Relaxed structures from a DFT study of the reaction Mg* + SiCl4(g) → [1 Si in Mg's place, with 2 Cl adsorbed]* + MgCl2(g) at a top Mg atom (originally bonded to 5 O) on bare MgO(100)

They can include metastable forms and reference structures, such as a clean host or a free molecule. Learned potentials proposed many of the starting structures, and made any amorphous part.

A slab (Cl2Mg47O48Si), relaxed in r2SCAN+rVV10 with the first 32 atoms held:
98
Lattice="11.8655 0 0 0 11.8655 0 0 0 25" pbc="T T F"
O 1.464 1.476 6
O 4.431 1.476 6
O 7.397 1.476 6
O 10.364 1.476 6
Mg 2.948 2.96 6.04
Mg 5.915 2.96 6.04
Mg 8.881 2.96 6.04
Mg 11.847 2.96 6.04
O 1.464 4.442 6
O 4.431 4.442 6
O 7.397 4.442 6
O 10.364 4.442 6
Mg 2.948 5.926 6.04
Mg 5.915 5.926 6.04
Mg 8.881 5.926 6.04
Mg 11.847 5.926 6.04
O 1.464 7.408 6
O 4.431 7.408 6
O 7.397 7.408 6
O 10.364 7.408 6
Mg 2.948 8.892 6.04
Mg 5.915 8.892 6.04
Mg 8.881 8.892 6.04
Mg 11.847 8.892 6.04
O 1.464 10.375 6
O 4.431 10.375 6
O 7.397 10.375 6
O 10.364 10.375 6
Mg 2.948 11.859 6.04
Mg 5.915 11.859 6.04
Mg 8.881 11.859 6.04
Mg 11.847 11.859 6.04
O 5.914 0.009 8.115
Mg 4.391 1.418 8.076
Mg 7.427 1.446 8.107
Mg 1.469 1.459 8.14
Mg 10.352 1.501 8.147
O 11.858 2.947 8.125
O 2.955 2.961 8.102
O 5.91 2.964 8.14
O 8.864 2.959 8.114
Mg 1.459 4.431 8.118
Mg 10.359 4.444 8.133
Mg 4.398 4.476 8.069
Mg 7.455 4.482 8.076
O -0.001 5.93 8.112
O 2.959 5.915 8.128
O 5.912 5.918 8.102
O 8.878 5.926 8.144
Mg 1.456 7.418 8.109
Mg 4.443 7.415 8.118
Mg 7.415 7.404 8.141
Mg 10.359 7.401 8.139
O 2.944 8.875 8.112
O 5.927 8.881 8.126
O 8.877 8.903 8.135
O 11.845 8.894 8.118
Mg 1.472 10.38 8.139
Mg 4.43 10.38 8.133
Mg 7.372 10.387 8.147
Mg 10.37 10.369 8.121
O 2.948 11.861 8.144
O 11.836 11.862 8.134
O 8.87 0.004 8.15
Si 5.905 2.969 9.892
O 4.668 1.773 10.058
O 4.627 4.247 10.146
O 7.101 4.205 10.059
O 10.424 4.449 10.147
O 4.424 10.315 10.148
O 1.485 1.467 10.241
O 7.153 1.72 10.191
Mg 2.954 2.931 10.209
Mg 11.848 2.963 10.217
O 1.537 4.444 10.238
Mg 5.942 5.92 10.208
Mg 11.863 5.924 10.199
Mg 2.903 5.971 10.192
O 4.43 7.336 10.238
O 1.468 7.406 10.223
O 7.406 7.389 10.242
O 10.394 7.434 10.249
Mg 2.95 8.876 10.199
Mg 5.91 8.891 10.217
Mg 8.885 8.896 10.219
Mg 11.85 8.889 10.217
O 1.439 10.346 10.249
O 10.366 10.373 10.238
Mg 8.929 11.81 10.217
Mg 11.843 11.854 10.219
O 10.304 1.478 10.274
O 7.396 10.435 10.274
Mg 5.809 0.005 10.406
Mg 8.868 3.064 10.408
Mg 8.992 5.988 10.464
Mg 2.885 11.747 10.464
Cl 4.1 0.244 12.535
Cl 8.633 4.769 12.534

A slab (Cl2Mg47O48Si), relaxed in r2SCAN+rVV10 with the first 32 atoms held:
98
Lattice="11.8655 0 0 0 11.8655 0 0 0 25" pbc="T T F"
O 1.464 1.476 6
O 4.431 1.476 6
O 7.397 1.476 6
O 10.364 1.476 6
Mg 2.948 2.96 6.04
Mg 5.915 2.96 6.04
Mg 8.881 2.96 6.04
Mg 11.847 2.96 6.04
O 1.464 4.442 6
O 4.431 4.442 6
O 7.397 4.442 6
O 10.364 4.442 6
Mg 2.948 5.926 6.04
Mg 5.915 5.926 6.04
Mg 8.881 5.926 6.04
Mg 11.847 5.926 6.04
O 1.464 7.408 6
O 4.431 7.408 6
O 7.397 7.408 6
O 10.364 7.408 6
Mg 2.948 8.892 6.04
Mg 5.915 8.892 6.04
Mg 8.881 8.892 6.04
Mg 11.847 8.892 6.04
O 1.464 10.375 6
O 4.431 10.375 6
O 7.397 10.375 6
O 10.364 10.375 6
Mg 2.948 11.859 6.04
Mg 5.915 11.859 6.04
Mg 8.881 11.859 6.04
Mg 11.847 11.859 6.04
O 5.91 0.012 8.102
Mg 4.395 1.418 8.083
Mg 7.435 1.422 8.105
Mg 1.473 1.456 8.137
Mg 10.355 1.468 8.131
O 2.954 2.972 8.101
O 5.91 3.023 8.146
O 8.863 2.959 8.114
O 11.859 2.97 8.125
Mg 1.455 4.43 8.118
Mg 10.355 4.408 8.146
Mg 4.392 4.48 8.064
Mg 7.45 4.459 8.084
O 2.952 5.918 8.132
O 5.918 5.922 8.107
O 8.875 5.916 8.145
O 11.843 5.915 8.133
Mg 1.452 7.42 8.114
Mg 4.436 7.425 8.117
Mg 7.398 7.423 8.12
Mg 10.373 7.419 8.121
O 2.943 8.873 8.112
O 5.927 8.878 8.129
O 8.877 8.886 8.137
O 11.845 8.886 8.118
Mg 1.476 10.381 8.132
Mg 4.439 10.392 8.136
Mg 10.356 10.387 8.139
O 11.858 11.846 8.111
O 2.954 11.863 8.137
O 8.873 11.858 8.149
Mg 7.388 10.41 8.173
Si 5.901 2.98 9.893
O 10.417 1.464 10.138
O 7.094 1.747 10.086
O 4.647 1.796 10.061
O 4.643 4.268 10.147
O 1.51 1.469 10.23
Mg 2.949 2.931 10.207
Mg 11.849 2.928 10.214
O 7.154 4.238 10.172
O 1.514 4.447 10.247
Mg 5.914 5.933 10.183
Mg 11.846 5.923 10.215
Mg 2.888 5.98 10.193
Mg 8.949 5.974 10.207
O 4.422 7.343 10.24
O 1.456 7.405 10.232
O 7.409 7.352 10.25
O 10.375 7.408 10.24
Mg 2.949 8.892 10.199
Mg 5.911 8.913 10.218
Mg 8.886 8.901 10.221
Mg 11.85 8.893 10.217
O 1.45 10.345 10.24
O 4.43 10.323 10.15
Mg 11.859 11.854 10.201
O 10.317 4.44 10.275
O 10.385 10.347 10.251
O 7.396 10.402 10.279
Mg 8.873 2.843 10.423
Mg 5.836 0.027 10.46
Mg 2.898 11.757 10.461
Mg 8.977 11.799 10.473
Cl 4.097 0.248 12.536
Cl 8.673 1.222 12.535

A slab (Cl2Mg47O48Si), relaxed in r2SCAN+rVV10 with the first 32 atoms held:
98
Lattice="11.8655 0 0 0 11.8655 0 0 0 25" pbc="T T F"
O 1.464 1.476 6
O 4.431 1.476 6
O 7.397 1.476 6
O 10.364 1.476 6
Mg 2.948 2.96 6.04
Mg 5.915 2.96 6.04
Mg 8.881 2.96 6.04
Mg 11.847 2.96 6.04
O 1.464 4.442 6
O 4.431 4.442 6
O 7.397 4.442 6
O 10.364 4.442 6
Mg 2.948 5.926 6.04
Mg 5.915 5.926 6.04
Mg 8.881 5.926 6.04
Mg 11.847 5.926 6.04
O 1.464 7.408 6
O 4.431 7.408 6
O 7.397 7.408 6
O 10.364 7.408 6
Mg 2.948 8.892 6.04
Mg 5.915 8.892 6.04
Mg 8.881 8.892 6.04
Mg 11.847 8.892 6.04
O 1.464 10.375 6
O 4.431 10.375 6
O 7.397 10.375 6
O 10.364 10.375 6
Mg 2.948 11.859 6.04
Mg 5.915 11.859 6.04
Mg 8.881 11.859 6.04
Mg 11.847 11.859 6.04
O 2.954 0 8.136
O 8.874 0.001 8.146
O 11.845 0.002 8.134
Mg 4.388 1.445 8.072
Mg 1.459 1.494 8.126
Mg 7.45 1.459 8.085
Mg 10.357 1.509 8.143
O 5.908 2.9 8.147
O 11.853 2.944 8.116
O 2.961 2.951 8.107
O 8.864 2.956 8.106
Mg 10.357 4.45 8.127
Mg 1.469 4.459 8.132
Mg 4.383 4.491 8.085
Mg 7.45 4.485 8.091
O 2.956 5.924 8.132
O 5.911 5.909 8.113
O 8.872 5.926 8.139
O 11.852 5.941 8.103
Mg 1.471 7.4 8.132
Mg 4.426 7.393 8.144
Mg 10.359 7.395 8.137
O 2.95 8.906 8.122
O 5.921 8.9 8.137
O 8.876 8.899 8.133
O 11.844 8.9 8.115
Mg 1.453 10.365 8.118
Mg 4.434 10.361 8.122
Mg 7.397 10.363 8.123
Mg 10.375 10.366 8.119
O 5.917 11.863 8.111
Mg 7.401 7.385 8.157
Si 5.908 2.944 9.896
O 4.672 4.149 10.078
O 7.114 4.176 10.065
O 10.408 4.454 10.132
O 4.648 1.667 10.154
O 7.157 1.686 10.175
Mg 11.848 2.994 10.208
O 1.475 4.443 10.18
Mg 11.856 5.924 10.198
O 1.442 7.445 10.224
O 4.437 7.418 10.2
O 10.381 7.435 10.247
Mg 2.942 8.885 10.211
Mg 5.912 8.869 10.226
Mg 8.89 8.88 10.217
Mg 11.848 8.889 10.216
O 1.456 10.378 10.234
O 4.422 10.434 10.246
O 10.374 10.375 10.238
Mg 2.884 11.807 10.199
Mg 8.953 11.809 10.208
Mg 5.913 11.855 10.189
Mg 11.848 11.864 10.217
O 1.515 1.473 10.251
O 10.316 1.478 10.272
Mg 2.947 3.02 10.262
Mg 5.882 5.894 10.297
O 7.4 7.379 10.259
O 7.409 10.43 10.252
Mg 8.88 3.074 10.424
Mg 2.857 6.016 10.481
Mg 8.982 5.976 10.473
Cl 8.664 4.691 12.533
Cl 3.479 5.385 12.642

A slab (Cl2Mg47O48Si), relaxed in r2SCAN+rVV10 with the first 32 atoms held:
98
Lattice="11.8655 0 0 0 11.8655 0 0 0 25" pbc="T T F"
O 1.464 1.476 6
O 4.431 1.476 6
O 7.397 1.476 6
O 10.364 1.476 6
Mg 2.948 2.96 6.04
Mg 5.915 2.96 6.04
Mg 8.881 2.96 6.04
Mg 11.847 2.96 6.04
O 1.464 4.442 6
O 4.431 4.442 6
O 7.397 4.442 6
O 10.364 4.442 6
Mg 2.948 5.926 6.04
Mg 5.915 5.926 6.04
Mg 8.881 5.926 6.04
Mg 11.847 5.926 6.04
O 1.464 7.408 6
O 4.431 7.408 6
O 7.397 7.408 6
O 10.364 7.408 6
Mg 2.948 8.892 6.04
Mg 5.915 8.892 6.04
Mg 8.881 8.892 6.04
Mg 11.847 8.892 6.04
O 1.464 10.375 6
O 4.431 10.375 6
O 7.397 10.375 6
O 10.364 10.375 6
Mg 2.948 11.859 6.04
Mg 5.915 11.859 6.04
Mg 8.881 11.859 6.04
Mg 11.847 11.859 6.04
O 2.96 0.004 8.127
O 5.913 0.001 8.104
Mg 4.397 1.443 8.069
Mg 7.456 1.435 8.078
Mg 1.458 1.488 8.118
Mg 10.358 1.473 8.134
O 2.954 2.957 8.102
O 5.908 2.955 8.141
O 8.863 2.959 8.115
O 11.857 2.972 8.125
Mg 10.351 4.416 8.148
Mg 1.468 4.46 8.14
Mg 4.39 4.5 8.076
Mg 7.427 4.472 8.106
O 2.948 5.923 8.144
O 5.913 5.91 8.115
O 11.836 5.921 8.135
Mg 1.472 7.403 8.139
Mg 4.429 7.405 8.134
Mg 7.373 7.397 8.146
Mg 10.37 7.414 8.122
O 2.944 8.909 8.112
O 5.927 8.904 8.125
O 8.877 8.881 8.134
O 11.846 8.889 8.119
Mg 1.457 10.366 8.11
Mg 4.444 10.37 8.117
Mg 7.416 10.381 8.14
Mg 10.359 10.383 8.139
O 0 11.853 8.112
O 8.878 11.858 8.14
O 8.869 5.913 8.15
Si 5.903 2.952 9.893
O 10.424 1.467 10.148
O 4.623 1.672 10.146
O 7.099 1.717 10.063
O 4.668 4.146 10.06
O 4.425 7.469 10.149
Mg 5.944 0 10.208
O 1.537 1.474 10.236
Mg 2.952 2.987 10.209
Mg 11.845 2.955 10.217
O 7.152 4.203 10.19
O 1.483 4.45 10.24
Mg 11.841 5.928 10.22
Mg 8.928 5.97 10.217
O 1.438 7.438 10.249
O 10.364 7.408 10.237
Mg 2.95 8.908 10.199
Mg 5.91 8.894 10.218
Mg 8.885 8.883 10.219
Mg 11.849 8.894 10.217
O 1.471 10.38 10.221
O 4.431 10.448 10.237
O 7.408 10.397 10.241
Mg 2.907 11.817 10.191
Mg 0.002 11.861 10.198
O 10.304 4.438 10.274
O 7.396 7.349 10.272
O 10.395 10.347 10.251
Mg 8.866 2.853 10.41
Mg 5.809 5.915 10.4
Mg 2.883 6.036 10.467
Mg 9 11.792 10.469
Cl 8.647 1.143 12.539
Cl 4.084 5.677 12.539
